Relaxed point defects in MgO2 (Pa-3)

Each is one defect in a periodic cell, named by the atoms that it adds and removes. Nearby atoms may have rearranged, and its site needn't be the most stable one. Unless it was free, the lattice is the bulk crystal's, which may come from another functional.

F in place of one O atom (FMg32O63, atomic moments summing to 0.8 μB), loosely relaxed in r2SCAN:
96
Lattice="9.6685 0 0 0 9.6685 0 0 0 9.6685" pbc="T T T"
Mg 4.825 4.845 0.007
O 4.377 1.99 0.447
O 9.19 1.99 0.399
O 2.835 4.38 0.442
O 7.677 4.405 0.428
O 4.392 6.83 0.431
O 9.228 6.814 0.426
O 2.84 9.24 0.414
O 7.672 9.243 0.424
F 1.786 1.796 1.785
O 6.823 1.987 1.979
O 0.446 4.388 1.979
O 5.28 4.432 1.981
O 1.979 6.832 1.976
O 6.817 6.827 1.979
O 0.398 9.2 1.979
O 5.25 9.257 1.98
Mg 7.246 0.002 2.409
Mg 4.869 2.439 2.428
Mg 9.639 2.403 2.384
Mg 7.25 4.843 2.414
Mg 2.428 4.879 2.429
Mg 9.655 7.238 2.415
Mg 4.836 7.271 2.413
Mg 2.384 9.649 2.392
O 9.23 0.426 2.839
O 4.371 0.453 2.835
O 7.684 2.854 2.845
O 9.243 5.249 2.844
O 4.432 5.303 2.849
O 2.843 7.694 2.844
O 7.679 7.689 2.848
O 3.052 3.062 3.052
O 6.819 0.441 4.393
O 1.979 0.457 4.377
O 0.443 2.845 4.37
O 5.293 2.858 4.433
O 1.981 5.29 4.422
O 6.825 5.27 4.401
O 0.428 7.686 4.395
O 5.266 7.703 4.398
Mg 4.834 0.017 4.825
Mg 9.663 0.002 4.823
Mg 7.261 2.422 4.837
Mg 0.007 4.836 4.835
Mg 4.834 4.844 4.834
Mg 2.414 7.26 4.833
Mg 7.246 7.257 4.831
Mg 2.429 2.438 4.869
O 9.247 1.991 5.25
O 2.843 9.254 5.237
O 4.421 1.992 5.28
O 2.849 4.443 5.293
O 7.693 4.409 5.266
O 4.4 6.835 5.26
O 9.231 6.823 5.261
O 7.68 9.242 5.26
O 1.977 1.989 6.823
O 6.817 1.989 6.818
O 0.431 4.403 6.82
O 5.26 4.411 6.825
O 1.979 6.828 6.817
O 6.815 6.824 6.814
O 0.426 9.239 6.804
O 5.261 9.241 6.812
Mg 7.245 0.004 7.246
Mg 4.833 2.424 7.25
Mg 9.659 2.42 7.245
Mg 7.247 4.841 7.246
Mg 4.831 7.257 7.246
Mg 9.662 7.257 7.245
Mg 2.415 9.666 7.227
Mg 2.412 4.847 7.261
O 4.396 0.438 7.677
O 9.233 0.435 7.672
O 2.843 2.855 7.684
O 7.678 2.858 7.68
O 4.399 5.276 7.693
O 9.233 5.271 7.68
O 2.848 7.69 7.679
O 7.679 7.689 7.679
O 1.979 0.408 9.189
O 6.804 0.436 9.229
O 0.416 2.849 9.229
O 5.238 2.853 9.243
O 1.98 5.26 9.248
O 6.812 5.271 9.232
O 0.424 7.681 9.233
O 5.26 7.689 9.232
Mg 2.392 2.394 9.639
Mg 4.823 0.005 9.66
Mg 9.664 0.005 9.664
Mg 7.228 2.425 9.657
Mg 9.661 4.833 9.663
Mg 2.409 7.256 9.659
Mg 7.246 7.256 9.662

F in place of one O atom (FMg64O127, charge -1), relaxed in r2SCAN:
192
Lattice="9.6685 9.6685 0 9.6685 0 -9.6685 0 9.6685 -9.6685" pbc="T T T"
Mg 9.697 9.697 -19.309
Mg 12.074 12.059 -19.319
Mg 14.49 14.498 -19.32
F 11.289 11.289 -17.716
O 14.965 14.114 -17.358
O 16.497 16.493 -17.358
O 10.046 9.152 -17.332
Mg 7.26 9.669 -16.924
Mg 12.059 9.687 -16.932
Mg 9.687 12.073 -16.947
Mg 14.422 12.145 -16.859
Mg 12.147 14.422 -16.861
Mg 16.912 14.5 -16.913
O 9.228 10.079 -16.487
O 14.141 15.02 -16.502
O 17.35 17.353 -16.48
O 12.677 12.677 -16.329
O 10.096 7.675 -14.929
O 6.819 10.101 -14.937
O 11.647 10.104 -14.938
O 10.093 12.5 -14.95
O 15.02 12.504 -14.865
O 16.489 14.927 -14.926
O 11.648 14.965 -14.892
O 14.942 17.367 -14.933
Mg 12.145 12.146 -14.584
Mg 9.668 4.832 -14.497
Mg 12.083 7.258 -14.508
Mg 4.84 9.668 -14.505
Mg 9.671 9.673 -14.508
Mg 14.498 9.686 -14.516
Mg 7.259 12.084 -14.508
Mg 9.686 14.49 -14.508
Mg 14.465 14.464 -14.541
Mg 12.093 16.912 -14.506
Mg 16.913 16.913 -14.502
O 9.232 6.812 -14.063
O 7.683 9.234 -14.072
O 12.516 9.232 -14.082
O 9.223 11.649 -14.069
O 17.367 14.073 -14.064
O 14.08 16.489 -14.079
O 14.114 11.648 -14.041
O 12.505 14.141 -13.986
O 10.101 4.401 -12.518
O 6.823 6.823 -12.515
O 11.654 6.818 -12.522
O 5.275 9.232 -12.525
O 10.1 9.234 -12.519
O 14.934 9.235 -12.522
O 16.493 11.648 -12.509
O 6.815 11.654 -12.519
O 11.664 11.668 -12.54
O 10.094 14.072 -12.507
O 14.927 14.08 -12.517
O 11.648 16.497 -12.513
Mg 9.669 2.413 -12.077
Mg 12.085 4.829 -12.079
Mg 9.671 7.249 -12.085
Mg 14.499 7.254 -12.088
Mg 7.253 9.671 -12.089
Mg 12.088 9.682 -12.106
Mg 4.829 12.083 -12.079
Mg 9.677 12.084 -12.1
Mg 14.5 12.093 -12.093
Mg 7.249 14.499 -12.084
Mg 12.079 14.515 -12.062
Mg 16.913 14.503 -12.093
Mg 14.503 16.913 -12.093
O 9.234 5.265 -11.655
O 7.687 7.687 -11.65
O 12.513 7.687 -11.655
O 4.408 10.097 -11.663
O 9.238 10.101 -11.654
O 14.07 10.099 -11.655
O 17.353 12.526 -11.656
O 12.526 17.35 -11.653
O 7.683 12.513 -11.65
O 12.515 12.52 -11.646
O 9.226 14.939 -11.648
O 14.073 14.942 -11.639
O 2.005 10.046 -10.186
O 10.079 2.85 -10.109
O 6.812 5.274 -10.105
O 11.649 5.268 -10.114
O 5.265 7.682 -10.103
O 10.101 7.683 -10.1
O 14.938 7.689 -10.111
O 6.818 10.1 -10.104
O 11.65 10.1 -10.108
O 16.476 10.097 -10.106
O 5.255 12.516 -10.105
O 10.095 12.514 -10.103
O 14.92 12.524 -10.104
O 6.815 14.934 -10.102
O 11.646 14.938 -10.087
O 10.094 17.353 -10.095
Mg 4.832 4.84 -9.669
Mg 9.673 4.829 -9.666
Mg 12.084 7.237 -9.66
Mg 2.413 7.26 -9.669
Mg 7.249 7.253 -9.667
Mg 4.829 9.671 -9.664
Mg 9.666 9.666 -9.671
Mg 14.499 9.667 -9.677
Mg 7.232 12.088 -9.655
Mg 12.081 12.083 -9.675
Mg 16.891 12.094 -9.685
Mg 9.66 14.499 -9.671
O 9.152 2.005 -9.291
O 2.85 9.228 -9.259
O 7.675 4.408 -9.241
O 12.5 4.387 -9.244
O 4.401 6.819 -9.236
O 9.234 6.818 -9.237
O 14.072 6.83 -9.244
O 7.683 9.238 -9.237
O 12.514 9.234 -9.242
O 17.353 9.242 -9.243
O 4.399 11.647 -9.233
O 9.23 11.65 -9.238
O 14.064 11.653 -9.237
O 7.683 14.07 -9.238
O 12.515 14.068 -9.233
O 9.231 16.476 -9.24
O 6.81 1.984 -7.689
O 5.266 4.402 -7.683
O 10.105 4.399 -7.69
O 1.98 6.81 -7.686
O 6.818 6.815 -7.683
O 11.668 6.797 -7.674
O 5.268 9.223 -7.688
O 10.1 9.23 -7.687
O 14.939 9.25 -7.691
O 6.797 11.664 -7.67
O 11.651 11.651 -7.686
O 10.101 14.064 -7.684
Mg 4.834 2.417 -7.253
Mg 2.416 4.834 -7.252
Mg 7.258 4.829 -7.254
Mg 4.829 7.259 -7.253
Mg 14.515 7.276 -7.259
Mg 7.237 9.677 -7.253
Mg 12.083 9.662 -7.256
Mg 9.662 12.081 -7.254
Mg 9.682 7.232 -7.25
Mg 9.653 16.891 -7.243
O 7.685 2.842 -6.828
O 4.4 5.267 -6.819
O 9.232 5.255 -6.821
O 2.84 7.685 -6.827
O 7.687 7.683 -6.824
O 12.52 7.691 -6.823
O 4.387 10.093 -6.837
O 9.234 10.096 -6.824
O 14.068 10.104 -6.823
O 7.691 12.514 -6.818
O 12.516 12.516 -6.821
O 9.234 14.92 -6.814
O 5.267 2.85 -5.268
O 1.985 5.266 -5.266
O 6.818 5.264 -5.268
O 5.266 7.684 -5.267
O 10.099 7.683 -5.267
O 6.83 10.093 -5.265
O 11.653 10.101 -5.273
O 10.104 12.514 -5.269
Mg 2.417 2.416 -4.835
Mg 4.835 4.835 -4.833
Mg 7.254 7.249 -4.839
Mg 9.667 9.66 -4.838
Mg 7.276 12.079 -4.822
O 4.402 1.985 -4.403
O 2.85 4.4 -4.402
O 7.685 4.402 -4.402
O 4.4 6.818 -4.405
O 9.235 6.816 -4.403
O 7.689 9.226 -4.399
O 12.524 9.234 -4.418
O 9.25 11.646 -4.399
O 1.984 1.98 -2.859
O 5.264 4.4 -2.851
O 6.816 6.816 -2.853
O 10.097 9.231 -2.861
Mg 9.667 7.254 -2.415
Mg 7.254 9.667 -2.414
Mg 12.094 9.652 -2.446
O 2.842 2.84 -1.983
O 4.402 5.267 -1.985
O 7.68 7.68 -1.988
O 9.242 10.094 -1.985
Mg 7.254 7.254 -0.002

F in place of one O atom (FMg32O63, atomic moments summing to 0.8 μB), relaxed in HSE06:
96
Lattice="9.6685 0 0 0 9.6685 0 0 0 9.6685" pbc="T T T"
Mg 4.824 4.843 0.008
O 4.385 1.999 0.439
O 9.196 1.998 0.389
O 2.825 4.392 0.434
O 7.667 4.415 0.419
O 4.401 6.838 0.421
O 9.236 6.822 0.416
O 2.829 9.246 0.403
O 7.662 9.251 0.413
F 1.784 1.794 1.784
O 6.828 1.997 1.989
O 0.439 4.394 1.988
O 5.277 4.442 1.991
O 1.989 6.836 1.987
O 6.828 6.836 1.987
O 0.389 9.206 1.987
O 5.241 9.266 1.988
Mg 7.245 0.001 2.408
Mg 4.865 2.438 2.43
Mg 9.637 2.403 2.387
Mg 7.254 4.845 2.414
Mg 2.43 4.874 2.429
Mg 9.656 7.237 2.415
Mg 4.839 7.273 2.411
Mg 2.387 9.646 2.394
O 4.382 0.444 2.826
O 9.236 0.414 2.829
O 7.672 2.845 2.836
O 9.255 5.239 2.834
O 4.445 5.3 2.84
O 2.835 7.682 2.835
O 7.671 7.68 2.839
O 3.057 3.066 3.057
O 1.988 0.449 4.385
O 6.827 0.432 4.401
O 0.435 2.835 4.382
O 5.291 2.85 4.444
O 1.991 5.287 4.433
O 6.834 5.262 4.41
O 0.42 7.677 4.404
O 5.258 7.694 4.407
Mg 4.832 0.018 4.824
Mg 9.664 0.003 4.821
Mg 7.264 2.421 4.839
Mg 0.008 4.834 4.832
Mg 4.834 4.845 4.834
Mg 2.414 7.264 4.835
Mg 7.248 7.258 4.831
Mg 2.429 2.439 4.865
O 9.256 1.999 5.242
O 2.834 9.264 5.229
O 7.671 9.252 5.249
O 4.433 2.001 5.277
O 7.684 4.418 5.257
O 2.84 4.455 5.29
O 4.41 6.845 5.252
O 9.241 6.831 5.251
O 1.987 1.998 6.827
O 6.827 1.997 6.827
O 0.421 4.412 6.828
O 5.251 4.421 6.835
O 1.987 6.837 6.826
O 6.823 6.833 6.823
O 0.416 9.247 6.812
O 5.251 9.252 6.82
Mg 7.245 0.004 7.244
Mg 9.659 2.419 7.245
Mg 7.247 4.843 7.247
Mg 4.831 7.258 7.247
Mg 9.661 7.255 7.245
Mg 2.415 9.666 7.227
Mg 4.835 2.425 7.255
Mg 2.411 4.849 7.264
O 4.404 0.43 7.668
O 9.24 0.424 7.662
O 2.835 2.846 7.672
O 7.669 2.85 7.671
O 4.407 5.268 7.684
O 9.241 5.261 7.671
O 2.838 7.682 7.67
O 7.669 7.681 7.67
O 1.987 0.399 9.197
O 6.811 0.427 9.236
O 0.404 2.839 9.235
O 6.819 5.262 9.241
O 0.414 7.672 9.24
O 5.25 7.681 9.241
O 5.229 2.844 9.255
O 1.988 5.252 9.256
Mg 2.394 2.397 9.637
Mg 4.821 0.006 9.661
Mg 9.663 0.005 9.663
Mg 7.227 2.425 9.656
Mg 9.661 4.832 9.664
Mg 2.408 7.255 9.659
Mg 7.244 7.255 9.661

F in place of one O atom (FMg32O63, charge -1), loosely relaxed in HSE06:
96
Lattice="9.6685 0 0 0 9.6685 0 0 0 9.6685" pbc="T T T"
Mg 0.023 0.033 0.024
Mg 2.396 2.396 0.01
Mg 4.82 4.847 0.018
Mg 9.663 4.834 0.001
Mg 2.411 7.252 0.01
Mg 7.251 7.265 -0.001
O 4.395 1.997 0.424
O 9.153 2.02 0.362
O 2.82 4.403 0.414
O 7.664 4.427 0.416
O 4.411 6.849 0.413
O 9.236 6.825 0.419
O 2.835 9.238 0.388
O 7.671 9.262 0.416
F 1.61 1.62 1.61
O 6.792 2.013 2.003
O 0.423 4.404 1.986
O 5.294 4.468 1.985
O 2.004 6.8 2.003
O 6.837 6.841 1.987
O 0.361 9.159 2.009
O 5.259 9.253 1.98
Mg 2.386 0.019 2.395
Mg 7.241 0.019 2.41
Mg 0.009 2.405 2.387
Mg 7.25 4.836 2.421
Mg 0 7.213 2.428
Mg 4.839 7.287 2.409
Mg 4.744 2.489 2.481
Mg 2.48 4.754 2.481
O 4.394 0.425 2.82
O 9.226 0.398 2.837
O 7.681 2.839 2.832
O 9.239 5.238 2.844
O 4.485 5.353 2.828
O 2.831 7.692 2.828
O 7.676 7.685 2.844
O 3.018 3.026 3.016
O 1.985 0.435 4.395
O 6.838 0.424 4.411
O 0.415 2.83 4.393
O 6.831 5.257 4.418
O 0.416 7.674 4.418
O 5.265 7.702 4.412
O 5.345 2.839 4.485
O 1.987 5.302 4.461
Mg 2.481 2.49 4.744
Mg 0.001 0.005 4.822
Mg 4.835 0.028 4.819
Mg 7.277 2.42 4.841
Mg 0.019 4.83 4.836
Mg 4.797 4.807 4.796
Mg 2.422 7.261 4.825
Mg 7.246 7.251 4.83
O 4.418 6.842 5.247
O 2.843 9.25 5.229
O 4.459 1.997 5.294
O 9.243 1.992 5.258
O 7.693 4.423 5.264
O 2.829 4.494 5.346
O 9.238 6.827 5.265
O 7.679 9.241 5.26
O 2.003 2.013 6.791
O 6.831 1.998 6.837
O 0.414 4.42 6.838
O 5.247 4.428 6.831
O 1.987 6.847 6.83
O 6.827 6.838 6.827
O 0.418 9.247 6.813
O 5.264 9.249 6.817
Mg 2.427 0.008 7.203
Mg 0.008 2.421 7.241
Mg 7.24 4.842 7.246
Mg 4.83 7.256 7.241
Mg 7.254 0.012 7.251
Mg 4.826 2.432 7.25
Mg 2.409 4.852 7.278
Mg 0 7.262 7.255
O 4.417 0.427 7.664
O 9.252 0.427 7.672
O 2.827 2.842 7.682
O 7.674 2.856 7.676
O 4.412 5.274 7.691
O 9.231 5.27 7.679
O 2.844 7.686 7.675
O 7.674 7.686 7.674
O 2.007 0.373 9.15
O 6.812 0.43 9.237
O 0.39 2.848 9.225
O 5.229 2.853 9.24
O 1.98 5.269 9.243
O 6.816 5.275 9.238
O 5.26 7.689 9.231
O 0.416 7.681 9.252
Mg 4.822 0.011 9.664
Mg 7.205 2.437 9.667

F in place of one O atom (FMg32O63, charge +1), relaxed in HSE06:
96
Lattice="9.6685 0 0 0 9.6685 0 0 0 9.6685" pbc="T T T"
O 4.384 1.992 0.436
O 9.226 1.989 0.41
O 2.839 4.384 0.441
O 7.666 4.404 0.423
O 4.398 6.824 0.427
O 9.242 6.817 0.421
O 2.838 9.246 0.416
O 7.665 9.243 0.418
F 1.881 1.88 1.877
O 6.832 1.991 1.994
O 0.435 4.385 1.99
O 5.282 4.448 1.989
O 1.994 6.833 1.989
O 6.821 6.826 1.993
O 0.411 9.226 1.988
O 5.244 9.276 1.991
Mg 4.869 2.404 2.396
Mg 9.634 2.401 2.398
Mg 7.286 4.845 2.414
Mg 2.393 4.871 2.4
Mg 9.658 7.246 2.411
Mg 4.842 7.292 2.396
Mg 2.398 9.634 2.4
Mg 7.256 9.662 2.408
O 4.383 0.442 2.838
O 9.247 0.418 2.836
O 7.662 2.843 2.849
O 4.44 5.221 2.836
O 9.269 5.24 2.842
O 2.849 7.663 2.841
O 7.669 7.672 2.84
O 3.138 3.146 3.147
O 1.991 0.433 4.384
O 6.824 0.428 4.398
O 0.442 2.837 4.383
O 5.221 2.835 4.441
O 6.831 5.249 4.403
O 1.987 5.285 4.445
O 0.425 7.665 4.403
O 5.256 7.663 4.394
Mg 7.292 2.397 4.841
Mg 9.648 4.826 4.842
Mg 2.416 7.288 4.843
Mg 7.254 7.251 4.835
Mg 4.843 9.65 4.827
Mg 9.664 9.655 4.828
Mg 2.402 2.389 4.87
Mg 4.859 4.856 4.854
O 9.275 1.991 5.244
O 2.836 4.439 5.21
O 4.403 6.83 5.248
O 2.843 9.268 5.239
O 7.669 9.25 5.249
O 4.445 1.989 5.284
O 7.664 4.394 5.256
O 9.245 6.821 5.252
O 1.99 1.993 6.832
O 6.827 1.993 6.821
O 0.429 4.398 6.822
O 5.248 4.404 6.829
O 1.996 6.82 6.825
O 6.822 6.82 6.82
O 0.423 9.241 6.816
O 5.253 9.243 6.821
Mg 4.837 7.253 7.249
Mg 9.66 7.251 7.248
Mg 2.412 9.659 7.245
Mg 4.845 2.415 7.286
Mg 9.66 2.408 7.256
Mg 2.397 4.84 7.294
Mg 7.251 4.836 7.253
Mg 7.249 9.661 7.251
O 4.404 0.423 7.666
O 9.244 0.418 7.664
O 2.842 2.849 7.661
O 7.67 2.841 7.67
O 9.252 5.249 7.667
O 4.394 5.256 7.662
O 2.84 7.669 7.67
O 7.668 7.668 7.668
O 1.989 0.41 9.226
O 6.817 0.422 9.241
O 0.418 2.836 9.246
O 6.821 5.253 9.244
O 0.42 7.664 9.241
O 5.25 7.668 9.249
O 5.239 2.842 9.268
O 1.991 5.245 9.276
Mg 2.4 2.399 9.633
Mg 4.827 4.842 9.648
Mg 7.245 2.411 9.659
Mg 9.655 4.828 9.664
Mg 7.251 7.249 9.661
Mg 2.408 7.256 9.661
Mg 4.83 9.666 9.655
Mg 9.658 9.659 9.66
